Relaxed structures from a DFT study of the aqueous equilibrium [WO(C6H4O2)(OH)2(H2O)] + C6H6O2 ⇌ [WO(C6H4O2)(C6H5O2)(OH)] + 2 H2O; ligand, in any protonation state: catecholate

They can include metastable forms and fragments. Learned potentials proposed many of the starting structures.

A dissolved species (12 C, 12 H, 7 O and 1 W atoms, singlet), relaxed in B3LYP-D4 in a continuum of water:
32
pbc="F F F"
W -0.206 -1.551 -1.431
O -0.756 -0.661 0.27
C -2.011 -0.168 0.353
C -2.558 0.507 1.441
C -3.89 0.941 1.35
C -4.647 0.706 0.196
C -4.094 0.028 -0.902
C -2.775 -0.403 -0.807
O -2.084 -1.069 -1.765
H -1.957 0.686 2.336
H -4.338 1.472 2.194
H -5.681 1.055 0.144
H -4.671 -0.16 -1.81
O 1.545 -1.29 -0.758
C 2.271 -0.676 0.204
C 2.451 -1.287 1.45
C 3.21 -0.656 2.437
C 3.792 0.589 2.176
C 3.616 1.205 0.933
C 2.855 0.579 -0.057
O 2.651 1.13 -1.291
H 1.983 -2.259 1.624
H 3.345 -1.137 3.408
H 4.388 1.09 2.943
H 4.065 2.178 0.718
O 0.093 0.703 -2.138
O 0.115 -1.747 -3.3
O -0.411 -3.219 -1.055
H 3.087 1.996 -1.36
H 0.993 1.023 -1.892
H -0.533 1.341 -1.758
H 0.152 -0.949 -3.854

A dissolved species (12 C, 10 H, 6 O and 1 W atoms, singlet), relaxed in B3LYP-D4 in a continuum of water:
29
pbc="F F F"
W 1.716 0.296 1.426
O 2.137 -1.299 0.437
C 1.266 -2.114 -0.211
C 1.678 -3.084 -1.124
C 0.708 -3.872 -1.754
C -0.651 -3.687 -1.474
C -1.067 -2.717 -0.553
C -0.099 -1.942 0.072
O -0.336 -0.967 1.011
H 2.742 -3.206 -1.333
H 1.019 -4.633 -2.473
H -1.4 -4.304 -1.976
H -2.124 -2.562 -0.321
O 0.448 1.706 1.965
C -0.243 2.363 0.999
C -1.235 3.314 1.209
C -1.841 3.893 0.082
C -1.457 3.521 -1.212
C -0.454 2.56 -1.419
C 0.146 1.99 -0.301
O 1.132 1.063 -0.306
H -1.527 3.593 2.224
H -2.625 4.641 0.222
H -1.943 3.981 -2.075
H -0.146 2.26 -2.423
O 1.497 -0.422 3.17
O 3.285 0.968 1.596
H -1.254 -0.648 1.034
H 0.626 -0.691 3.508

A dissolved species (12 C, 12 H, 7 O and 1 W atoms, singlet), relaxed in B3LYP-D4 in a continuum of water:
32
pbc="F F F"
W 0.525 -1.491 -1.568
O 0.796 0.4 -0.182
C 1.241 1.497 -0.899
C 1.46 2.756 -0.356
C 1.936 3.771 -1.198
C 2.189 3.507 -2.55
C 1.959 2.235 -3.089
C 1.475 1.225 -2.255
O 1.184 -0.021 -2.696
H 1.262 2.936 0.703
H 2.114 4.769 -0.792
H 2.564 4.303 -3.198
H 2.139 2.022 -4.144
O -1.613 0.179 0.943
C -1.507 -0.94 1.74
C -1.924 -0.949 3.07
C -1.774 -2.105 3.844
C -1.2 -3.251 3.284
C -0.782 -3.244 1.951
C -0.935 -2.094 1.167
O -0.574 -2.111 -0.133
H -2.365 -0.042 3.492
H -2.105 -2.103 4.884
H -1.077 -4.156 3.884
H -0.338 -4.129 1.491
O 0.082 -2.57 -2.854
O 2.062 -2.083 -1.012
O -1.47 -0.295 -1.865
H -0.017 0.588 0.352
H -2.072 0.897 1.411
H -1.428 0.494 -2.43
H -1.808 0.005 -0.996

A dissolved species (12 C, 14 H, 8 O and 1 W atoms, singlet), relaxed in B3LYP-D4 in a continuum of water:
35
pbc="F F F"
W -0.893 1.337 -0.726
O -0.55 0.466 -2.391
C 0.117 -0.555 -2.983
C 1.216 -0.284 -3.806
C 1.889 -1.326 -4.449
C 1.457 -2.645 -4.267
C 0.364 -2.92 -3.442
C -0.317 -1.886 -2.787
O -1.385 -2.191 -2.008
H 1.525 0.756 -3.933
H 2.746 -1.106 -5.09
H 1.974 -3.467 -4.767
H 0.019 -3.946 -3.29
O -0.99 1.728 1.133
C -0.659 1.55 2.426
C -0.373 2.667 3.221
C -0.053 2.512 4.571
C -0.02 1.234 5.137
C -0.302 0.112 4.351
C -0.621 0.262 3.001
O -0.893 -0.81 2.188
H -0.412 3.655 2.757
H 0.169 3.392 5.18
H 0.227 1.102 6.193
H -0.279 -0.894 4.778
O 0.777 -0.204 0.042
O -1.999 2.515 -1.322
O 0.732 2.366 -0.866
O -2.049 -0.206 -0.335
H -1.668 -1.429 -1.435
H -0.888 -1.638 2.696
H 0.389 -0.753 0.755
H 1.154 -0.823 -0.605
H 1.548 1.993 -0.496
H -1.951 -0.566 0.568

A dissolved species with 12 outer waters (12 C, 34 H, 18 O and 1 W atoms, singlet), relaxed in B3LYP-D4 in a continuum of water:
65
pbc="F F F"
W 1.723 0.826 -0.421
O 2.079 -0.35 -1.913
C 1.204 -1.25 -2.432
C 1.473 -2.001 -3.575
C 0.498 -2.894 -4.037
C -0.72 -3.027 -3.36
C -0.99 -2.273 -2.209
C -0.021 -1.382 -1.755
O -0.124 -0.571 -0.67
H 2.429 -1.879 -4.087
H 0.694 -3.489 -4.931
H -1.474 -3.727 -3.727
H -1.936 -2.37 -1.675
O 0.507 1.85 0.775
C -0.425 2.667 0.218
C -1.381 3.395 0.92
C -2.284 4.182 0.188
C -2.219 4.234 -1.21
C -1.252 3.497 -1.914
C -0.362 2.713 -1.186
O 0.618 1.938 -1.701
H -1.419 3.346 2.01
H -3.043 4.76 0.719
H -2.927 4.854 -1.765
H -1.196 3.526 -3.004
O 2.109 -0.277 1.018
O 3.179 1.742 -0.493
H -1.075 -0.49 -0.233
H 1.48 -0.878 1.554
O 1.995 1.262 4.253
H 2.843 1.412 3.763
H 2.048 1.833 5.033
O -3.18 -2.874 0.765
H -2.264 -3.25 0.824
H -3.576 -3.291 -0.015
O -1.08 0.407 2.709
H -1.683 0.21 1.956
H -0.415 0.993 2.298
O 2.253 -1.423 4.557
H 2.178 -1.744 5.468
H 2.125 -0.438 4.595
O -3.695 1.18 -1.379
H -3.39 2.094 -1.256
H -3.296 0.897 -2.241
O -0.593 -3.743 0.999
H -0.15 -3.044 1.538
H -0.179 -3.682 0.124
O -2.622 0.279 -3.733
H -1.713 0.619 -3.927
H -2.498 -0.676 -3.615
O -2.369 -0.328 0.391
H -2.781 -1.228 0.474
H -2.926 0.218 -0.231
O 4.342 1.377 2.83
H 5.072 1.815 3.293
H 4.538 0.409 2.896
O 0.546 -1.723 2.458
H 1.084 -1.793 3.283
H -0.127 -1.013 2.644
O -0.092 1.205 -4.276
H 0.258 1.43 -3.384
H 0.426 0.435 -4.557
O 4.596 -1.36 3.082
H 3.816 -1.491 3.672
H 5.359 -1.647 3.605

A dissolved species with 12 outer waters (12 C, 34 H, 18 O and 1 W atoms, singlet), relaxed in B3LYP-D4 in a continuum of water:
65
pbc="F F F"
W 0.885 1.063 -0.998
O 1.28 -0.604 -1.885
C 0.369 -1.577 -2.144
C 0.694 -2.793 -2.742
C -0.319 -3.745 -2.915
C -1.627 -3.473 -2.496
C -1.955 -2.248 -1.899
C -0.948 -1.303 -1.727
O -1.085 -0.079 -1.165
H 1.722 -2.984 -3.056
H -0.082 -4.705 -3.38
H -2.409 -4.224 -2.637
H -2.973 -2.029 -1.572
O -0.272 2.584 -0.43
C -0.969 3.254 -1.381
C -1.875 4.283 -1.148
C -2.522 4.856 -2.257
C -2.259 4.401 -3.555
C -1.337 3.367 -3.785
C -0.693 2.803 -2.686
O 0.23 1.819 -2.724
H -2.075 4.621 -0.13
H -3.238 5.666 -2.099
H -2.775 4.856 -4.404
H -1.121 3.007 -4.793
O 0.783 0.472 0.782
O 2.494 1.695 -0.976
H -2.023 0.151 -0.643
H 0.054 -0.124 1.149
O -3.148 0.461 0.017
H -2.913 0.817 0.918
H -3.641 1.165 -0.477
O 4.105 0.886 1.308
H 3.529 1.314 1.975
H 3.694 1.145 0.46
O 1.873 1.761 2.939
H 1.848 1.012 3.577
H 1.501 1.347 2.127
O 4.756 -3.79 2.161
H 5.047 -4 3.062
H 4.018 -4.422 1.974
O 1.063 -3.043 0.925
H 1.81 -2.444 1.194
H 1.012 -2.978 -0.042
O -0.544 3.202 2.287
H -0.417 3.069 1.323
H 0.269 2.83 2.687
O -2.38 1.173 2.508
H -1.83 0.384 2.651
H -1.733 1.922 2.473
O -0.873 -1.299 1.753
H -0.259 -2.039 1.512
H -1.641 -1.415 1.171
O -4.517 2.292 -1.445
H -4.784 1.893 -2.288
H -3.934 3.031 -1.697
O 2.564 -5.322 1.47
H 1.939 -4.581 1.286
H 2.16 -5.818 2.198
O 3.088 -1.611 1.978
H 3.517 -0.784 1.651
H 3.794 -2.294 2.077
O 1.847 -0.711 4.265
H 2.284 -1.11 3.472
H 0.94 -1.053 4.245

A dissolved species with 12 outer waters (12 C, 36 H, 19 O and 1 W atoms, singlet), relaxed in B3LYP-D4 in a continuum of water:
68
pbc="F F F"
W -0.994 -2.088 -0.099
O -1.614 -0.834 1.38
C -2.769 -0.153 1.169
C -3.371 0.719 2.072
C -4.56 1.359 1.688
C -5.124 1.129 0.428
C -4.515 0.249 -0.481
C -3.339 -0.386 -0.094
O -2.627 -1.251 -0.865
H -2.92 0.893 3.05
H -5.047 2.046 2.385
H -6.049 1.636 0.144
H -4.943 0.059 -1.467
O 0.668 -2.138 0.798
C 1.568 -1.574 1.636
C 1.597 -1.946 2.983
C 2.504 -1.343 3.857
C 3.387 -0.368 3.379
C 3.375 -0.003 2.029
C 2.472 -0.604 1.146
O 2.419 -0.298 -0.177
H 0.889 -2.7 3.331
H 2.516 -1.631 4.911
H 4.096 0.112 4.057
H 4.066 0.75 1.645
O -0.125 -0.062 -0.889
O -0.513 -2.679 -1.787
O -1.7 -3.522 0.556
H 2.924 0.546 -0.457
H 0.849 -0.075 -0.708
H -0.453 0.765 -0.445
H -0.577 -2.388 -2.78
O 2.379 -2.261 -2.161
H 2.498 -1.623 -1.426
H 1.489 -2.624 -2
O 4.115 1 -3.699
H 3.369 0.421 -3.987
H 4.899 0.432 -3.73
O -2.508 -0.097 -3.53
H -1.856 0.627 -3.47
H -2.558 -0.46 -2.623
O 1.857 -0.551 -4.278
H 1.267 0.162 -3.935
H 2.037 -1.141 -3.505
O -0.734 2.313 0.246
H -1.668 2.571 0.248
H -0.518 2.078 1.181
O -0.075 1.153 2.651
H 0.888 1.044 2.601
H -0.447 0.339 2.247
O 3.467 1.826 -1.145
H 3.734 1.543 -2.055
H 2.669 2.391 -1.279
O 0.038 1.284 -3.28
H 0.406 2.112 -2.907
H -0.062 0.719 -2.48
O -0.683 -2.008 -4.223
H 0.155 -1.548 -4.441
H -1.364 -1.292 -4.143
O 1.12 3.252 -1.561
H 1.153 4.219 -1.614
H 0.458 3.043 -0.859
O -0.705 0.276 5.227
H -0.471 0.695 4.367
H -1.38 0.855 5.612
O -1.842 -2.004 3.992
H -1.477 -1.249 4.502
H -1.739 -1.717 3.064

A dissolved species with 12 outer waters (12 C, 36 H, 19 O and 1 W atoms, singlet), relaxed in B3LYP-D4 in a continuum of water:
68
pbc="F F F"
W -0.787 -2.415 0.538
O -1.377 -1.474 2.199
C -2.463 -0.674 2.135
C -2.946 0.135 3.16
C -4.083 0.92 2.905
C -4.712 0.89 1.655
C -4.221 0.076 0.621
C -3.095 -0.698 0.878
O -2.474 -1.515 -0.01
H -2.443 0.155 4.129
H -4.477 1.563 3.695
H -5.594 1.508 1.475
H -4.697 0.048 -0.361
O 0.882 -2.589 1.428
C 1.694 -1.923 2.289
C 1.604 -2.164 3.663
C 2.437 -1.478 4.552
C 3.365 -0.555 4.059
C 3.464 -0.315 2.684
C 2.632 -0.994 1.785
O 2.671 -0.797 0.444
H 0.87 -2.89 4.018
H 2.36 -1.667 5.624
H 4.021 -0.015 4.745
H 4.191 0.401 2.293
O 0.047 -0.362 0.053
O -0.34 -2.635 -1.276
O -1.393 -4.017 0.83
H 3.345 -0.094 0.162
H 1.029 -0.317 0.062
H -0.322 0.484 0.421
H -0.262 -1.872 -1.915
O -0.15 4.437 -3.266
H -0.232 3.536 -2.869
H -0.154 4.295 -4.224
O -0.483 -0.559 -3.001
H -1.466 -0.732 -3.045
H -0.15 -0.692 -3.901
O 2.246 2.797 -0.895
H 2.351 3.692 -1.3
H 1.429 2.435 -1.314
O 1.566 2.669 1.76
H 1.895 2.738 0.828
H 1.98 1.867 2.116
O 5.33 -0.054 -2.79
H 5.393 0.559 -3.54
H 4.766 -0.775 -3.115
O 4.268 1.034 -0.466
H 4.63 0.692 -1.315
H 3.592 1.713 -0.711
O -0.906 2 0.847
H -1.595 1.905 1.523
H -0.089 2.312 1.313
O 2.225 5.254 -2.15
H 2.902 5.361 -2.836
H 1.395 5.027 -2.64
O -0.211 2.029 -1.954
H -0.672 2.023 -1.093
H -0.308 1.121 -2.325
O -3.075 -1.191 -2.729
H -3.14 -2.135 -3.016
H -2.954 -1.26 -1.758
O -3.214 -3.874 -3.349
H -2.379 -4.189 -3.726
H -3.265 -4.298 -2.456
O -3.432 -5.02 -0.852
H -4.273 -4.754 -0.45
H -2.744 -4.682 -0.239
